Relaxed structures: amorphous SiO2/HfO2 with an oxide layer of 75% Cs and 25% Ca

Each slab has the added oxide between SiO2 below and HfO2 above. Learned potentials melted, quenched and relaxed it. DFT then relaxed only its middle, for up to 12 steps.

A slab (Ca2Cs6Hf24O101Si24), relaxed in r2SCAN:
157
Lattice="10.5 0 0 0 10.5 0 0 0 30" pbc="T T F"
O 0.8 4.905 5.206
O 2.121 7.28 5.19
O 3.674 9.359 5.495
O 4.831 1.484 5.599
O 0.813 2.128 5.551
O 10.127 7.461 5.561
O 3.021 3.514 5.667
Si 0.868 6.426 5.774
O 6.137 9.443 5.83
Si 1.425 3.586 5.954
O 0.05 10.174 5.964
Si 4.831 10.38 6.074
Si 3.241 7.932 6.162
O 5.405 4.219 6.34
O 4.287 6.705 6.346
Si 4.372 2.923 6.355
Si 9.913 8.779 6.514
O 6.742 6.724 6.583
Si 0.687 0.964 6.701
O 8.355 8.876 6.744
Si 6.857 8.357 6.826
Si 5.452 5.758 6.953
O 2.126 0.716 7.444
O 1.055 6.288 7.392
O 1.073 3.748 7.53
O 2.691 8.242 7.679
O 4.603 10.493 7.666
O 10.264 1.556 7.925
O 4.023 2.496 7.898
O 0.096 8.623 7.977
Si 3.498 0.993 8.296
Si 1.317 7.613 8.282
O 6.269 8.581 8.312
O 5.309 5.519 8.56
Si 0.381 2.865 8.684
O 9.68 3.735 9.412
O 7.16 0.069 9.711
Si 6.93 8.966 9.699
O 1.508 2.717 9.821
O 1.399 7.226 9.826
O 3.364 0.672 9.863
O 8.434 8.322 9.946
Si 5.253 5.218 10.146
O 5.606 3.64 10.439
O 9.078 1.615 10.638
O 3.791 5.568 10.746
Si 9.25 3.203 10.878
Si 7.862 0.655 11.028
O 6.036 8.557 10.976
O 6.265 6.031 11.105
Si 1.468 7.837 11.314
O 2.257 9.22 11.297
Si 2.973 0.204 11.392
Si 1.471 2.784 11.439
Si 8.918 8.449 11.5
O 7.96 3.834 11.604
Si 6.458 3.159 11.726
O 6.769 1.565 11.799
O 10.459 8.161 11.826
O 1.738 1.265 11.881
O 10.493 3.316 11.919
O 8.491 9.978 11.969
O 2.426 3.886 12.103
Si 6.377 7.365 12.074
Si 3.066 5.379 12.182
O 2.041 6.652 12.294
O 8.033 7.415 12.352
O 4.023 0.246 12.53
O 5.732 3.462 13.113
O 3.946 5.32 13.544
O 5.68 7.51 13.455
Si 4.893 4.208 14.313
Cs 5.905 0.529 14.389
Cs 1.92 0.552 14.691
Cs 9.243 3.437 14.858
O 3.954 3.205 15.168
O 6.033 4.783 15.302
Cs 8.173 7.296 15.276
Cs 4.571 7.616 16.015
O 9.828 1.066 16.443
O 7.441 9.717 16.406
O 1.295 3.163 16.525
O 7.381 2.375 16.916
Hf 3.201 3.242 17.13
Hf 6.284 4.006 17.228
O 4.295 5.03 17.445
Hf 8.107 0.58 17.466
Cs 0.644 5.852 17.546
O 7.63 5.458 17.584
O 4.912 2.256 17.706
O 2.526 1.378 17.907
Hf 0.487 1.81 17.868
O 9.932 3.255 18.592
O 9.684 0.158 18.812
Hf 4.303 0.663 18.86
O 3.204 9.488 18.869
O 2.679 3.982 19.056
O 6.244 10.363 19.106
O 6.031 4.335 19.263
Hf 4.199 5.489 19.532
Hf 7.538 5.817 19.567
O 9.569 5.59 19.725
O 5.633 6.988 19.791
O 2.71 6.874 19.96
O 8.056 7.693 20.077
O 4.05 1.685 20.479
O 0.8 1.881 20.452
Hf 9.75 3.698 20.536
Hf 6.454 8.861 20.518
O 8.53 2.003 20.614
Hf 2.78 8.707 20.614
Hf 9.736 0.469 20.734
Ca 6.333 2.662 20.776
Hf 2.532 3.027 20.814
Ca 10.078 7.301 21.008
O 0.91 9.47 21.142
O 4.183 4.417 21.218
O 7.902 4.525 21.22
O 4.551 9.449 21.235
O 1.02 4.415 21.304
O 8.038 9.91 21.312
O 2.728 3.162 22.89
O 6.226 3.164 22.892
O 9.727 3.159 22.894
O 2.728 8.411 22.906
O 6.226 8.412 22.906
O 9.727 8.408 22.904
O 2.728 0.437 23.093
O 6.231 0.437 23.095
O 9.728 0.431 23.098
O 2.727 5.689 23.09
O 6.233 5.689 23.095
O 9.73 5.687 23.091
Hf 0.978 4.574 23.376
Hf 4.479 4.577 23.376
Hf 7.98 4.574 23.379
Hf 0.98 9.822 23.389
Hf 4.478 9.824 23.389
Hf 7.977 9.822 23.391
Hf 2.729 1.913 24.475
Hf 6.229 1.912 24.476
Hf 9.729 1.908 24.477
Hf 2.729 7.155 24.485
Hf 6.23 7.158 24.487
Hf 9.73 7.155 24.485
O 0.981 3.203 24.846
O 4.475 3.205 24.846
O 7.975 3.201 24.848
O 0.979 0.764 24.907
O 4.479 0.766 24.906
O 7.979 0.763 24.911
O 0.978 6.009 24.906
O 4.479 6.01 24.905
O 7.984 6.008 24.909
O 0.979 8.45 24.861
O 4.477 8.45 24.861
O 7.974 8.449 24.862

A slab (Ca2Cs6Hf24O101Si24), relaxed in r2SCAN:
157
Lattice="10.5 0 0 0 10.5 0 0 0 30" pbc="T T F"
O 8.537 1.519 5.447
O 7.318 6.586 5.549
O 7.627 9.33 5.484
O 8.149 4.062 5.722
O 9.685 7.836 5.679
O 0.241 3.421 5.79
O 1.026 5.926 5.954
Si 9.214 2.897 6.106
O 5.529 4.662 6.094
Si 8.112 7.9 6.114
Si 7.677 0.293 6.178
O 2.837 4.144 6.341
Si 7.079 5.138 6.284
Si 0.442 7.311 6.532
O 6.146 0.677 6.612
Si 1.261 4.443 6.591
O 1.574 8.473 6.798
Si 4.309 4.074 7.02
Cs 1.419 1.049 7.284
O 4.557 2.524 7.332
O 8.451 0.153 7.596
O 9.367 2.627 7.704
O 7.882 7.853 7.735
Si 5.653 1.527 7.931
O 7.405 5.312 7.876
O 10.353 6.924 7.983
O 3.285 7.091 8.096
O 0.984 4.418 8.211
Si 2.449 8.462 8.182
Si 8.473 1.536 8.464
O 7.002 2.208 8.534
O 4.376 4.827 8.454
O 3.362 9.729 8.53
Si 7.291 6.694 8.724
O 5.745 7.101 8.872
Si 4.351 6.326 9.03
O 4.988 0.901 9.222
O 1.447 8.419 9.433
Si 0.102 7.497 9.49
O 9.318 0.936 9.731
Si 3.705 0.15 9.851
Si 0.711 4.534 9.859
O 2.442 1.151 10.025
O 9.56 8.639 9.952
O 7.14 10.076 9.959
O 7.973 6.547 10.157
O 0.527 6.133 10.274
Si 8.661 9.993 10.318
O 9.845 3.843 10.377
O 1.974 3.758 10.5
O 3.875 6.359 10.554
Ca 6.26 1.431 11.224
Si 2.642 2.407 11.165
O 4.159 9.876 11.159
O 4.194 2.404 11.44
Si 7.559 6.338 11.75
O 7.849 2.768 11.828
O 6.067 5.774 11.843
Si 9.077 3.749 11.854
O 8.813 10.039 11.942
Si 4.491 6.249 12.104
O 8.635 5.279 12.298
O 1.706 1.898 12.396
Cs 1.285 9.194 12.479
O 7.741 7.718 12.591
O 4.685 7.802 12.613
Si 4.664 9.405 12.705
O 6.258 9.943 12.764
Si 7.765 9.307 12.941
O 10.198 3.442 13.007
O 3.641 5.395 13.081
Si 0.648 2.252 13.597
O 3.783 10.011 13.837
O 10.193 0.969 13.883
Cs 4.455 2.74 14.408
O 8.311 9.63 14.417
O 1.445 2.686 14.906
Si 9.672 10.38 15.042
Cs 1.544 6.264 15.069
O 0.339 9.315 15.24
Cs 8.107 3.339 15.418
Cs 5.923 8.106 16.21
O 9.252 0.743 16.324
O 3.366 4.461 16.629
Ca 1.817 10.25 16.682
Hf 1.84 3.182 16.882
O 0.061 4.189 16.911
O 3.138 1.546 17.02
O 0.685 1.874 18.127
O 5.81 5.918 18.084
O 8.362 6.343 18.177
O 5.663 10.089 18.18
O 8.472 2.793 18.279
O 8.254 9.492 18.273
O 0.271 9.648 18.347
Hf 9.326 0.829 18.404
O 5.373 2.739 18.397
Hf 4.342 4.685 18.436
O 0.35 6.362 18.384
Hf 9.452 4.665 18.539
O 2.966 9.648 18.503
Hf 4.269 0.877 18.63
Hf 9.492 7.963 18.822
O 2.446 3.788 18.943
O 3.291 6.268 19.209
Hf 6.874 2.751 19.81
Hf 6.789 6.261 19.822
Hf 6.771 9.667 19.814
O 7.935 0.951 19.899
Hf 1.558 6.066 19.895
Hf 1.587 9.822 19.885
Hf 1.367 2.487 19.957
O 7.958 4.523 20.022
O 2.753 1.091 20.095
O 0.244 4.375 20.246
O 5.413 4.5 20.334
O 0.608 7.948 20.331
O 8.188 7.888 20.263
O 5.63 7.959 20.323
O 0.12 0.836 20.351
O 5.47 0.922 20.375
O 1.425 2.674 22.017
O 6.672 2.679 21.997
O 1.423 6.179 22.02
O 6.671 6.183 21.999
O 1.425 9.681 22.018
O 6.67 9.69 21.995
O 4.143 2.681 22.201
O 9.398 2.676 22.204
O 4.141 6.183 22.197
O 9.398 6.18 22.207
O 4.141 9.682 22.198
O 9.397 9.679 22.203
Hf 0.015 0.928 22.499
Hf 5.26 0.932 22.479
Hf 0.012 4.428 22.502
Hf 5.259 4.432 22.48
Hf 0.014 7.93 22.502
Hf 5.258 7.934 22.478
Hf 2.68 2.678 23.599
Hf 7.92 2.677 23.585
Hf 2.68 6.18 23.599
Hf 7.921 6.18 23.586
Hf 2.68 9.68 23.6
Hf 7.921 9.681 23.584
O 6.628 7.939 23.949
O 1.384 0.932 23.976
O 3.829 0.929 24.017
O 6.628 0.936 23.956
O 9.07 0.927 24.018
O 1.383 4.429 23.976
O 3.827 4.432 24.014
O 6.627 4.434 23.953
O 9.067 4.427 24.017
O 1.384 7.931 23.977
O 3.828 7.93 24.016
O 9.068 7.931 24.019

A slab (Ca2Cs6Hf24O101Si24), relaxed in r2SCAN:
157
Lattice="10.5 0 0 0 10.5 0 0 0 30" pbc="T T F"
O 0.289 7.352 5.246
O 8.168 8.371 5.245
O 7.539 0.433 5.405
O 5.524 9.154 5.376
O 8.546 5.795 5.454
O 2.95 8.216 5.451
O 7.878 3.098 5.78
Si 9.219 7.242 5.779
Si 7.068 9.426 5.847
O 3.415 0.221 6.107
Si 4.06 9.236 6.106
O 9.895 1.526 6.174
O 10.325 4.081 6.152
Si 1.636 7.568 6.173
Si 8.265 1.59 6.282
O 1.94 2.366 6.3
Si 8.732 4.411 6.273
Si 0.412 2.685 6.716
O 2.099 6.208 6.946
Si 2.875 1.327 7.151
O 9.375 7.399 7.397
O 1.203 8.597 7.363
O 7.112 9.356 7.479
O 4.313 8.902 7.657
O 4.19 2.051 7.797
O 8.316 4.594 7.817
O 7.849 1.303 7.861
O 9.588 9.929 8.11
Si 10.303 8.498 8.16
O 1.874 0.763 8.341
O 0.317 2.795 8.345
O 5.764 4.244 8.346
O 3.12 4.274 8.371
Si 2.657 5.803 8.42
Si 8.041 10.284 8.446
Si 4.426 3.384 8.699
O 3.954 6.67 8.876
Si 7.239 4.493 9.003
Si 4.2 8.248 9.126
Si 0.914 1.642 9.334
O 1.513 5.971 9.538
O 10.403 8.056 9.692
O 7.462 5.845 9.915
O 5.542 8.588 9.97
O 2.963 8.752 10.023
O 7.544 10.226 9.959
O 7.522 3.269 10.051
O 10.21 0.98 10.226
O 4.51 3.058 10.274
O 1.964 2.059 10.504
Si 0.605 6.859 10.524
Si 6.189 9.823 10.774
O 5.174 0.588 10.87
O 9.958 5.842 11.066
Si 8.357 6.011 11.274
Si 4.831 2.049 11.477
Si 7.566 3.19 11.67
O 1.4 7.564 11.739
Si 2.699 8.617 11.652
Si 9.803 0.977 11.822
Si 2.096 1.258 11.919
O 8.174 7.452 11.966
O 2.196 10.161 11.966
O 8.661 2.098 12.125
O 7.895 4.714 12.209
O 9.31 9.998 12.25
O 6.113 2.692 12.267
O 6.698 9.525 12.27
O 3.525 1.889 12.479
O 3.84 8.162 12.61
O 0.643 1.5 12.651
Si 8.151 8.93 12.76
Cs 5.95 6.383 14.18
O 8.192 8.679 14.296
Cs 4.236 10.017 14.747
Cs 0.044 6.725 14.808
O 8.157 6.095 16.33
O 5.689 8.121 16.45
Ca 7.989 8.403 16.493
O 10.201 8.792 16.879
Cs 6.274 2.331 17.226
Cs 3.338 5.999 17.226
Cs 10.228 1.334 17.405
O 3.659 9.81 17.788
Hf 7.876 5.579 18.183
Hf 5.356 8.889 18.198
O 7.055 10.008 18.247
O 8.596 3.737 18.404
O 5.954 5.185 18.496
O 0.955 6.539 18.651
Hf 10.405 8.165 18.657
O 8.391 7.515 18.796
O 1.797 1.637 19.302
O 4.571 1.697 19.259
O 4.916 7.343 19.48
O 1.249 9.429 19.532
Hf 3.176 0.153 19.558
O 8.603 1.548 19.847
O 5.072 9.906 20.063
Hf 7.508 10.433 20.217
O 8.517 5.517 20.26
Hf 8.586 3.467 20.395
Hf 5.242 5.386 20.426
O 9.313 9.235 20.44
O 3.765 4.041 20.65
Ca 1.512 5.678 20.67
O 6.5 3.742 20.77
O 0.105 3.757 20.876
Hf 4.993 2.362 21.035
Hf 8.368 7.397 21.023
Hf 1.366 2.249 21.084
Hf 4.775 8.312 21.303
O 6.887 8.794 21.273
O 2.913 9.259 21.293
O 10.44 7.209 21.49
Hf 0.863 9.215 21.488
O 0.211 0.743 21.63
O 6.578 1.125 21.605
O 3.215 1.369 21.607
O 6.514 6.424 21.64
O 3.588 6.537 21.564
O 1.525 2.528 23.266
O 5.021 2.525 23.265
O 8.524 2.523 23.265
O 1.517 7.777 23.261
O 5.024 7.774 23.263
O 8.526 7.773 23.263
O 1.524 0.002 23.457
O 1.522 5.25 23.456
O 5.024 5.248 23.456
O 8.524 5.245 23.452
O 5.023 10.498 23.455
O 8.524 10.498 23.454
Hf 3.274 1.119 23.749
Hf 6.774 1.116 23.747
Hf 10.274 1.118 23.748
Hf 3.273 6.366 23.744
Hf 6.775 6.365 23.745
Hf 10.272 6.368 23.745
Hf 1.523 3.783 24.849
Hf 5.023 3.781 24.848
Hf 8.524 3.781 24.847
Hf 1.522 9.03 24.845
Hf 5.023 9.031 24.844
Hf 8.524 9.03 24.846
O 3.274 2.491 25.221
O 6.773 2.489 25.217
O 10.274 2.49 25.22
O 3.269 7.741 25.212
O 6.775 7.739 25.215
O 10.273 7.739 25.218
O 3.273 4.933 25.274
O 6.775 4.931 25.275
O 10.271 4.932 25.274
O 3.274 10.181 25.274
O 6.772 10.18 25.274
O 10.272 10.181 25.275

A slab (Ca2Cs6Hf24O101Si24), relaxed in r2SCAN:
157
Lattice="10.5 0 0 0 10.5 0 0 0 30" pbc="T T F"
O 8.62 4.161 5.217
O 5.714 4.137 5.409
O 0.747 5.16 5.375
O 2.702 7.331 5.502
O 5.277 7.773 5.688
O 3.892 2.138 5.837
O 7.341 6.293 5.826
Si 7.195 4.681 5.887
Si 10.064 4.243 6.036
O 3.81 9.864 6.014
O 3.202 4.806 6.125
Si 2.022 5.938 6.091
Si 4.367 3.67 6.259
Si 3.845 8.242 6.256
O 0.061 2.708 6.385
Si 6.628 7.547 6.542
O 7.486 8.92 6.474
O 9.301 0.423 6.655
Si 3.911 0.792 6.795
Si 8.727 9.537 7.306
O 7.202 4.192 7.425
O 9.757 8.275 7.388
Si 9.943 1.676 7.51
O 9.688 4.899 7.488
O 1.394 6.51 7.474
O 2.667 0.768 7.805
O 5.21 1.019 7.79
O 4.679 3.568 7.849
O 3.847 7.892 7.86
O 6.277 7.185 8.109
Si 0.535 7.675 8.194
Si 8.517 4.153 8.345
O 1.433 8.998 8.438
O 8.979 2.593 8.461
O 0.371 0.977 8.641
Si 1.675 0.043 8.842
Si 5.148 2.332 8.777
O 8.257 10.079 8.756
Si 4.896 7.31 8.967
Cs 1.507 3.911 9.357
O 10.371 6.966 9.49
O 6.498 2.711 9.578
O 8.54 4.991 9.677
O 4.41 5.947 9.743
O 4.008 2.169 9.912
O 5.022 8.344 10.173
O 2.263 0.151 10.292
Si 8.316 10.319 10.392
Si 9.281 6.213 10.519
O 8.278 1.377 10.896
O 9.723 9.727 10.97
O 6.853 9.911 10.955
Si 7.113 2.514 11.121
O 2.265 6.089 11.197
Si 3.826 5.707 11.271
O 8.255 6.993 11.386
Si 4.237 2.527 11.487
O 10.327 5.387 11.539
Si 5.55 9.141 11.47
O 3.967 4.112 11.64
Si 2.745 0.153 11.825
O 5.71 2.034 11.926
O 7.717 3.684 11.941
O 4.2 9.964 11.924
O 3.057 1.722 12.272
Si 1.028 6.244 12.313
O 0.561 7.8 12.284
Si 10.477 9.31 12.41
O 4.472 6.494 12.481
O 1.453 10.147 12.615
O 6.046 8.447 12.828
Cs 10.399 2.525 12.927
Ca 8.224 5.294 13.367
O 9.598 9.69 13.64
O 1.329 5.641 13.723
Si 5.375 7.213 13.657
O 6.373 6.17 14.281
Cs 7.309 0.496 14.493
O 4.377 7.859 14.768
Cs 3.507 4.529 14.931
O 8.9 3.885 14.975
Cs 0.378 8.374 15.873
Hf 4.293 8.547 16.634
Ca 9.755 3.035 16.673
O 5.953 9.65 16.801
O 2.964 9.939 16.902
Cs 6.524 5.248 17.032
O 9.868 0.85 17.09
O 3.645 6.724 17.409
O 4.103 4.069 18.431
O 8.635 3.914 18.465
O 1.011 4.16 18.502
O 8.443 6.699 18.49
O 0.952 6.761 18.593
O 8.094 9.245 18.63
Hf 2.703 5.537 18.705
O 4.508 8.967 18.745
Hf 6.29 10.248 18.691
Hf 9.591 0.128 18.818
O 0.982 9.634 18.805
Hf 2.919 10.407 18.873
O 4.783 1.11 19.079
O 7.621 1.253 19.051
Hf 9.856 5.537 19.073
O 2.433 1.708 19.628
O 9.975 1.698 20.044
Hf 4.391 2.912 19.965
Hf 8.137 2.885 20.066
Hf 8.063 7.847 20.134
Hf 1.028 2.966 20.193
O 2.946 6.785 20.234
O 6.304 6.758 20.191
Hf 0.983 8.113 20.197
Hf 4.695 7.793 20.352
O 6.256 3.584 20.478
O 2.754 4.124 20.649
O 9.843 6.818 20.627
O 6.289 9.345 20.611
O 9.804 4.179 20.698
O 9.771 9.323 20.665
O 2.779 9.358 20.657
O 1.04 2.926 22.303
O 4.538 2.931 22.3
O 8.046 2.926 22.303
O 1.043 8.175 22.311
O 4.542 8.18 22.308
O 8.051 8.175 22.311
O 1.038 0.203 22.506
O 4.54 0.205 22.5
O 8.043 0.202 22.505
O 1.041 5.454 22.504
O 4.543 5.458 22.496
O 8.043 5.455 22.5
Hf 2.792 4.343 22.784
Hf 6.291 4.344 22.784
Hf 9.792 4.341 22.788
Hf 2.789 9.592 22.793
Hf 6.29 9.592 22.792
Hf 9.792 9.589 22.797
Hf 1.039 1.681 23.891
Hf 4.539 1.681 23.885
Hf 8.041 1.678 23.889
Hf 1.042 6.926 23.895
Hf 4.544 6.928 23.89
Hf 8.045 6.925 23.894
O 2.79 0.535 24.315
O 6.288 0.535 24.313
O 9.789 0.533 24.319
O 2.789 2.976 24.259
O 6.288 2.975 24.255
O 9.79 2.974 24.264
O 2.796 5.781 24.312
O 6.292 5.781 24.311
O 9.791 5.779 24.316
O 2.791 8.224 24.267
O 6.293 8.223 24.264
O 9.795 8.222 24.273

A slab (Ca2Cs6Hf24O101Si24), relaxed in r2SCAN:
157
Lattice="10.5 0 0 0 10.5 0 0 0 30" pbc="T T F"
O 6.755 5.609 5.402
O 3.919 6.022 5.392
O 9.316 6.219 5.409
O 10.026 8.776 5.408
O 8.464 3.611 5.576
O 1.366 6.71 5.575
O 8.96 0.891 5.791
Si 8.218 5.173 5.975
Si 10.4 7.28 5.976
O 2.693 2.35 6.089
O 5.055 3.831 6.143
Si 5.292 5.45 6.075
O 0.951 0.298 6.256
Si 9.948 10.167 6.259
Si 2.692 6.386 6.426
Si 8.991 2.382 6.495
O 4.995 1.237 6.783
Si 4.161 2.634 6.761
O 0.071 2.704 6.768
Si 1.38 1.749 6.854
O 3.12 7.67 7.32
O 5.401 6.365 7.442
O 5.299 9.043 7.395
O 2.547 5.173 7.519
O 8.339 5.241 7.594
O 10.437 7.407 7.607
O 8.08 2.36 7.849
O 9.418 9.768 7.757
Si 5.199 0.071 7.909
Si 4.609 7.704 7.978
O 3.86 3.095 8.283
O 1.715 1.569 8.418
O 6.625 0.3 8.617
Si 9.597 8.398 8.607
Si 3.162 4.442 8.847
O 3.906 0.121 8.888
O 8.208 7.57 8.876
Si 8.342 5.941 9.035
Si 7.404 1.635 9.138
Si 2.77 1.078 9.627
O 4.238 5.303 9.624
O 4.493 7.825 9.582
O 1.841 4.276 9.701
O 9.867 5.754 9.681
O 6.211 2.487 9.81
O 10.027 3.264 9.967
O 10.344 8.624 9.985
Si 0.373 4.594 10.197
O 7.318 5.432 10.232
O 8.498 1.272 10.302
O 3.593 2.177 10.556
Si 4.156 6.594 10.582
O 1.862 0.242 10.69
Si 5.178 2.41 11.11
Si 9.371 2.381 11.179
O 2.798 6.603 11.342
Cs 6.483 9.36 11.463
O 5.322 3.965 11.636
Si 6.363 5.223 11.637
O 5.343 6.551 11.627
Si 10.067 8.429 11.561
O 0.706 5.061 11.768
O 0.196 1.846 11.994
O 8.779 7.688 12.005
Si 1.004 0.428 12.094
O 5.433 1.358 12.236
O 8.562 3.302 12.168
O 10.194 9.928 12.162
Si 1.607 6.319 12.346
O 0.823 7.658 12.261
Ca 9.034 5.524 12.631
O 7.019 5.404 13.046
O 1.835 0.29 13.423
O 2.112 6.006 13.808
Cs 3.136 2.73 13.901
O 10.193 5.864 14.555
Cs 3.617 9.281 14.743
Cs 9.123 2.349 14.924
Cs 5.016 5.794 14.965
Si 1.178 5.929 15.149
Cs 9.786 9.236 15.104
O 1.54 4.563 15.841
O 1.448 7.306 15.958
Ca 8.626 5.911 16.166
O 7.164 7.512 16.173
O 7.165 4.385 16.275
O 2.551 2.379 17.832
O 10.42 5.924 17.804
O 2.579 9.5 17.774
O 5.3 9.56 17.836
O 7.846 9.643 17.841
O 5.297 2.327 17.884
O 7.818 2.265 17.899
O 0.073 2.374 17.881
O 2.589 5.933 17.947
Hf 6.554 7.917 17.937
O 0.107 9.498 17.886
Hf 6.527 3.986 18.015
O 5.546 5.959 17.986
Hf 1.474 7.709 18.046
Hf 1.432 4.138 18.115
Hf 1.41 0.695 18.298
Hf 6.652 0.696 18.386
O 8.18 7.506 19.12
O 8.157 4.389 19.186
Hf 9.241 2.439 19.38
Hf 3.958 2.456 19.434
Hf 4.066 5.949 19.412
Hf 3.977 9.425 19.419
Hf 9.245 9.435 19.366
Hf 9.413 5.942 19.509
O 2.874 4.176 19.614
O 2.879 7.723 19.583
O 2.841 0.682 19.718
O 8.126 0.677 19.811
O 0.176 7.712 19.836
O 0.131 0.704 19.873
O 5.371 0.68 19.929
O 5.36 4.13 19.875
O 0.149 4.168 19.854
O 5.389 7.775 19.858
O 4.244 2.447 21.543
O 9.494 2.452 21.541
O 4.248 5.948 21.544
O 9.498 5.953 21.542
O 9.501 9.445 21.544
O 4.25 9.453 21.546
O 1.519 2.447 21.737
O 6.769 2.448 21.74
O 1.523 5.948 21.739
O 6.773 5.949 21.738
O 1.528 9.447 21.737
O 6.775 9.446 21.739
Hf 0.408 0.695 22.024
Hf 5.656 0.696 22.028
Hf 0.405 4.198 22.024
Hf 5.655 4.198 22.027
Hf 0.407 7.698 22.028
Hf 5.659 7.697 22.028
Hf 2.99 2.446 23.126
Hf 8.24 2.448 23.125
Hf 2.99 5.945 23.127
Hf 8.242 5.948 23.127
Hf 2.994 9.446 23.129
Hf 8.244 9.446 23.128
O 4.285 0.698 23.501
O 9.534 0.699 23.492
O 4.282 4.197 23.496
O 9.532 4.2 23.493
O 4.285 7.695 23.497
O 9.536 7.697 23.499
O 1.843 0.695 23.553
O 7.094 0.696 23.554
O 1.841 4.195 23.553
O 7.092 4.199 23.555
O 1.844 7.697 23.557
O 7.095 7.697 23.556

A slab (Ca2Cs6Hf24O101Si24), relaxed in r2SCAN:
157
Lattice="10.5 0 0 0 10.5 0 0 0 30" pbc="T T F"
O 10.09 9.16 5.185
O 9.346 1.275 5.269
O 10.116 6.56 5.254
O 9.196 4.045 5.4
O 2.081 8.043 5.494
Si 0.441 7.893 5.766
O 7.469 5.895 5.935
Si 9.087 5.543 6.046
Si 9.2 10.285 5.961
O 4.703 9.292 6.085
O 7.614 9.796 6.057
Si 9.341 2.633 6.19
O 4.55 5.86 6.241
O 5.853 1.203 6.251
Si 3.198 8.731 6.566
Si 6.062 10.117 6.596
O 5.995 3.833 6.712
Si 6.083 5.442 6.708
O 0.166 2.857 7.092
Si 6.465 2.39 7.194
O 8.076 2.392 7.169
O 2.293 9.936 7.161
Si 3.392 6.002 7.442
O 0.282 7.858 7.408
O 10.027 10.475 7.366
O 1.754 5.787 7.509
O 9.614 5.577 7.622
O 3.493 7.612 7.719
Si 1.002 10.329 8.06
O 6.267 6.156 8.151
Si 0.398 6.431 8.218
O 6.15 9.936 8.213
O 3.85 4.76 8.412
O 1.461 1.271 8.641
Si 0.568 2.601 8.634
O 6.029 2.026 8.712
O 1.483 3.744 9.27
Si 6.308 0.57 9.389
O 0.968 9.398 9.366
O 9.753 2.344 9.546
Si 2.993 4.143 9.642
Si 6.205 6.395 9.737
O 0.373 6.581 9.827
O 7.793 0.556 10.095
O 7.713 6.271 10.271
O 5.571 7.819 10.307
O 5.065 0.306 10.372
O 3.775 2.928 10.384
Si 9.107 1.366 10.672
O 5.37 5.333 10.653
O 2.853 5.368 10.681
Si 1.051 9.801 10.913
O 10.322 0.37 11.206
O 2.542 10.358 11.318
Si 0.403 6.869 11.517
Si 4.113 0.077 11.646
O 6.231 2.837 11.579
Si 4.093 5.489 11.688
O 0.862 8.453 11.739
Si 4.646 2.825 11.775
O 8.707 2.304 11.916
Si 7.946 6.295 11.882
Si 5.408 7.898 11.946
O 9.347 7.013 12.069
O 4.859 9.348 12.437
O 4.166 1.456 12.525
O 7.85 4.798 12.486
O 1.158 5.915 12.475
O 4.24 6.877 12.47
Si 7.478 3.167 12.624
O 4.184 4.157 12.639
O 6.814 7.33 12.56
Cs 1.004 3.198 12.937
O 7.205 2.778 14.105
Cs 10.211 9.421 14.507
O 0.954 1.479 15.265
Cs 4.365 4.06 15.86
O 1.049 4.504 15.958
Cs 8.189 4.665 15.966
Cs 3.426 10.376 16.097
O 9.849 7.269 16.547
Hf 0.894 2.671 16.717
Hf 1.034 6.384 16.73
O 2.473 7.679 16.843
Ca 7.79 0.944 17.323
O 6.269 2.484 17.282
O 9.567 2.267 17.488
O 2.619 2.229 17.551
Cs 6.154 7.764 17.591
O 1.038 6.319 18.673
O 8.083 9.613 18.655
O 4.178 6.6 18.83
Ca 9.672 7.974 18.814
O 4.043 9.378 18.827
O 1.011 9.193 18.936
O 4.385 4.088 19.018
O 7.904 4.228 19.027
Hf 2.675 7.853 19.047
O 0.859 3.595 19.142
Hf 6.123 2.989 19.158
Hf 2.894 2.709 19.48
Hf 9.445 2.795 19.479
O 7.608 1.634 19.606
O 4.74 1.628 19.768
O 9.921 1.081 20.33
O 2.39 1.057 20.439
O 9.568 6.363 20.398
Hf 0.873 5.297 20.527
Hf 4.422 5.546 20.504
O 6.252 6.533 20.458
Hf 4.276 10.333 20.526
Hf 8.015 10.334 20.497
Hf 0.887 10.221 20.613
Hf 7.823 5.419 20.704
O 2.518 6.506 20.724
O 6.154 9.624 20.983
O 9.619 3.939 21.123
O 2.635 3.992 21.053
O 6.146 4 21.069
O 2.661 9.093 21.07
O 9.599 9.143 21.06
O 4.387 5.15 22.724
O 0.871 5.153 22.722
O 7.875 5.155 22.725
O 0.876 10.405 22.725
O 4.387 10.4 22.729
O 7.887 10.405 22.727
O 0.876 2.629 22.916
O 4.379 2.624 22.913
O 7.877 2.628 22.918
O 0.882 7.88 22.911
O 4.384 7.877 22.917
O 7.883 7.878 22.922
Hf 2.628 3.743 23.203
Hf 6.128 3.747 23.208
Hf 9.625 3.748 23.206
Hf 2.632 8.995 23.208
Hf 6.135 8.995 23.211
Hf 9.632 8.999 23.209
Hf 0.877 1.163 24.307
Hf 4.38 1.162 24.308
Hf 7.879 1.162 24.308
Hf 0.878 6.413 24.302
Hf 4.381 6.409 24.305
Hf 7.881 6.41 24.309
O 2.628 2.312 24.733
O 6.125 2.313 24.737
O 9.627 2.314 24.735
O 2.629 5.12 24.668
O 6.13 5.12 24.681
O 9.626 5.121 24.677
O 2.629 7.56 24.733
O 6.129 7.562 24.739
O 9.635 7.563 24.735
O 2.629 10.371 24.676
O 6.136 10.372 24.68
O 9.632 10.371 24.682
